Relaxed surfaces of ZnTiNb2O8 (C2/c)

Miller indices refer to the conventional cell with roughly a = 9.3 Å, b = 11.3 Å, c = 5.0 Å, beta = 90.3°. A slab's termination, or an adsorbate's site, needn't be the most stable one. Unless it was free, the lattice is the bulk crystal's, which may come from another functional.

A (010) slab (8 Nb, 32 O, 4 Ti and 4 Zn atoms), relaxed in r2SCAN+rVV10:
48
Lattice="4.974 0 0 -0.0301 9.3197 0 0 0 24.9227" pbc="T T F"
O 4.66 1.194 7.44
O 2.632 3.549 7.442
O 4.798 5.77 7.442
O 2.771 8.126 7.44
Zn 1.243 0 7.944
Ti 1.228 4.66 8.03
Nb 3.691 2.289 8.493
Nb 3.74 7.031 8.493
O 0.309 3.459 8.997
O 2.148 5.86 8.997
O 2.135 1.321 9.056
O 0.322 7.998 9.056
O 4.609 1.333 10.203
O 2.822 7.986 10.203
O 2.835 3.446 10.293
O 4.596 5.874 10.293
Nb 1.215 2.258 10.717
Nb 1.242 7.062 10.717
Ti 3.715 4.66 11.409
Zn 3.73 0 11.452
O 0.328 3.578 11.757
O 2.129 5.742 11.757
O 2.027 1.083 11.882
O 0.43 8.237 11.882
O 2.932 3.577 13.04
O 4.499 5.743 13.04
O 4.631 1.082 13.166
O 2.8 8.237 13.166
Ti 1.243 0 13.513
Zn 1.228 4.66 13.471
Nb 3.744 2.402 14.206
Nb 3.687 6.918 14.206
O 2.124 1.214 14.629
O 0.333 8.106 14.629
O 0.35 3.327 14.72
O 2.107 5.993 14.72
O 4.65 1.201 15.926
O 2.824 3.339 15.867
O 4.607 5.981 15.867
O 2.781 8.119 15.926
Nb 1.268 2.371 16.43
Nb 1.189 6.949 16.43
Ti 3.73 0 16.893
Zn 3.715 4.66 16.979
O 2.326 1.111 17.481
O 0.299 3.466 17.483
O 2.158 5.854 17.483
O 0.13 8.209 17.481

A (130) slab (12 Nb, 48 O, 6 Ti and 6 Zn atoms), relaxed in r2SCAN+rVV10:
72
Lattice="4.974 0 0 -0.0452 15.0856 0 0 0 28.6152" pbc="T T F"
O 3.467 4.382 7.278
O 0.24 2.377 8.498
Nb 4.125 3.988 8.79
O 0.647 5.164 9.078
O 2.746 0.414 9.24
Ti 1.495 1.716 9.617
O 2.485 3.273 9.797
O 3.151 5.723 10.078
O 4.63 13.257 10.053
Nb 1.543 4.935 10.731
Nb 3.712 14.681 10.675
O 0.347 0.839 10.762
O 2.707 11.108 10.823
Zn 1.197 12.422 10.901
O 4.905 3.634 11.084
Zn 3.908 7.076 11.124
O 0.793 6.553 11.512
O 2.131 14 11.553
O 2.793 1.411 11.794
O 4.576 8.827 11.754
Nb 3.626 10.474 12.217
Ti 3.785 2.949 12.387
O 2.312 4.122 12.377
O 0.282 11.497 12.403
O 4.566 14.428 12.625
Nb 1.219 0.406 12.74
Ti 1.173 7.906 12.813
O 2.883 6.955 12.9
O 2.05 9.513 13.047
O 0.358 2.021 13.228
O 2.8 11.943 13.503
O 4.584 4.573 13.641
Nb 1.2 11.283 14.237
O 2.968 2.479 14.343
Zn 1.277 3.583 14.316
O 0.371 7.303 14.283
O 4.543 9.97 14.332
Zn 3.636 13.69 14.299
O 1.945 14.794 14.272
Nb 3.714 5.989 14.378
O 0.33 12.7 14.975
O 2.114 5.33 15.112
O 4.601 0.166 15.387
O 2.863 7.76 15.568
O 2.031 10.318 15.715
Ti 3.74 9.366 15.802
Nb 3.74 1.782 15.875
O 0.348 2.845 15.99
O 4.632 5.776 16.212
O 2.602 13.151 16.238
Ti 1.128 14.324 16.228
Nb 1.288 6.799 16.398
O 2.166 0.776 16.821
O 0.338 8.446 16.861
O 2.783 3.272 17.063
O 4.12 10.72 17.103
Zn 1.006 10.197 17.491
O 0.008 13.639 17.531
Zn 3.717 4.851 17.714
O 2.207 6.165 17.793
O 4.612 1.348 17.853
Nb 1.202 2.592 17.941
Nb 3.371 12.338 17.884
O 1.763 11.55 18.537
O 0.284 4.016 18.563
O 2.429 13.999 18.819
Ti 3.464 0.471 18.998
O 2.213 1.773 19.375
O 4.267 12.108 19.538
Nb 0.789 13.285 19.825
O 4.674 14.896 20.118
O 1.446 12.891 21.338

A (22-1) slab (16 Nb, 64 O, 8 Ti and 8 Zn atoms), relaxed in r2SCAN+rVV10:
96
Lattice="7.339 0 0 -1.4011 12.2947 0 0 0 26.0817" pbc="T T F"
O 1.582 3.477 7.524
O 4.612 9.635 7.511
O 3.48 7.254 7.735
O 0.191 1.352 7.819
O 5.085 0.072 7.907
O 0.613 6.199 7.855
O 3.883 2.405 8.445
O 6.254 3.676 8.409
Zn 1.663 7.784 8.368
O 1.946 9.833 8.429
Ti 5.917 1.718 8.457
Nb 2.043 1.797 8.518
O -0.452 8.779 8.518
Nb 4.955 7.895 8.553
Nb 0.637 4.613 8.665
Nb 3.663 10.693 8.671
O 0.814 12.228 8.813
Zn 4.379 4.326 9.004
Ti 0.148 10.396 9.089
O 5.402 6.168 9.414
O 5.709 11.128 9.524
O 2.574 5.022 9.56
O 4.213 8.822 9.94
O 1.333 2.631 10.014
O 6.039 1.429 10.274
O 1.676 7.482 10.42
O 3.37 11.333 10.591
O 0.247 5.165 10.659
O 0.621 10.114 10.857
O 5.029 3.998 10.958
Ti 5.92 5.717 11.217
Nb 2.319 5.659 11.347
Nb 5.195 11.785 11.299
O 3.35 1.534 11.418
O 6.398 7.613 11.498
Zn 1.64 11.81 11.453
O 0.951 0.413 11.612
O 3.973 6.413 11.677
Nb 4.998 2.285 11.808
Nb 0.758 8.367 11.802
Ti 1.387 2.235 11.901
Zn 4.394 8.426 11.883
O 2.335 3.977 12.209
O 5.39 10.242 12.331
O -0.238 2.865 12.476
O 2.604 9.094 12.522
O 5.679 0.565 12.67
O 1.336 6.692 12.858
O 6.034 5.404 13.224
O 1.691 11.531 13.411
O 4.765 3.002 13.56
O 0.268 9.231 13.606
O 1.979 1.853 13.751
O 5.035 8.118 13.872
Zn 2.976 3.67 14.199
Ti 5.983 9.86 14.181
Nb 6.612 3.729 14.28
Nb 2.372 9.811 14.274
O 3.397 5.682 14.404
O -0.921 11.682 14.47
Zn 5.729 0.285 14.629
O 0.971 4.483 14.583
Nb 5.051 6.436 14.735
O 4.02 10.562 14.664
Nb 2.175 0.311 14.783
Ti 1.449 6.378 14.864
O 2.341 8.098 15.123
O 6.749 1.982 15.225
O -0.217 6.931 15.422
O 3.999 0.763 15.491
O 5.694 4.614 15.661
O 1.331 10.667 15.808
O 3.156 3.273 16.142
O 6.037 9.465 16.068
O 4.796 7.074 16.522
O 1.661 0.967 16.558
O 1.968 5.928 16.668
Ti -0.118 1.7 16.993
Zn 2.991 7.769 17.077
O 5.154 12.162 17.269
Nb 3.706 1.403 17.411
Nb -0.606 7.483 17.416
Nb 2.415 4.2 17.529
O 0.482 3.317 17.563
O 3.487 9.691 17.637
Nb 5.327 10.299 17.564
Ti 1.453 10.377 17.625
O 5.424 2.263 17.653
Zn 5.707 4.312 17.714
O 1.116 8.419 17.673
O -0.583 5.896 18.227
O 2.285 12.023 18.174
O 3.89 4.842 18.346
O -0.16 10.743 18.263
O 2.758 2.461 18.571
O 5.788 8.618 18.558

A (010) slab (12 Nb, 48 O, 6 Ti and 6 Zn atoms), relaxed in r2SCAN+rVV10 with the first 34 atoms held:
72
Lattice="4.974 0 0 -0.0301 9.3197 0 0 0 30.5925" pbc="T T F"
Zn 3.73 0 11.464
O 0.34 3.584 11.744
O 2.117 5.735 11.744
O 2.023 1.088 11.863
O 0.434 8.231 11.863
O 2.936 3.572 13.06
O 4.495 5.748 13.06
O 4.619 1.076 13.178
O 2.812 8.244 13.178
Ti 1.243 0 13.478
Zn 1.228 4.66 13.458
Nb 3.721 2.377 14.234
Nb 3.71 6.943 14.234
O 2.08 1.222 14.609
O 0.376 8.098 14.609
O 0.342 3.328 14.713
O 2.115 5.992 14.713
O 2.829 3.328 15.88
O 4.602 5.992 15.88
O 4.567 1.222 15.983
O 2.863 8.098 15.983
Nb 1.234 2.377 16.358
Nb 1.223 6.943 16.358
Ti 3.73 0 17.115
Zn 3.715 4.66 17.134
O 2.132 1.076 17.414
O 0.325 8.244 17.414
O 0.449 3.572 17.533
O 2.008 5.748 17.533
O 4.51 1.088 18.73
O 2.921 8.231 18.73
O 2.827 3.584 18.848
O 4.604 5.735 18.848
Zn 1.243 0 19.128
O 4.66 1.194 7.432
O 2.636 3.55 7.433
O 4.795 5.77 7.433
O 2.771 8.126 7.432
Zn 1.243 0 7.936
Ti 1.228 4.66 8.014
Nb 3.692 2.289 8.486
Nb 3.738 7.031 8.486
O 2.134 1.324 9.043
O 0.314 3.459 8.985
O 2.143 5.86 8.985
O 0.323 7.996 9.043
O 4.606 1.335 10.199
O 2.825 7.985 10.199
O 2.843 3.449 10.293
O 4.588 5.87 10.293
Nb 1.214 2.266 10.698
Nb 1.243 7.054 10.698
Ti 3.715 4.66 11.422
Ti 1.228 4.66 19.17
Nb 3.701 2.266 19.894
Nb 3.73 7.054 19.894
O 0.356 3.449 20.3
O 2.101 5.87 20.3
O 2.119 1.335 20.394
O 0.338 7.985 20.394
O 4.621 1.324 21.55
O 2.81 7.996 21.55
O 2.801 3.459 21.608
O 4.63 5.86 21.608
Nb 1.205 2.289 22.107
Nb 1.251 7.031 22.107
Ti 3.715 4.66 22.578
Zn 3.73 0 22.656
O 2.173 1.194 23.16
O 0.149 3.55 23.16
O 2.308 5.77 23.16
O 0.284 8.126 23.16
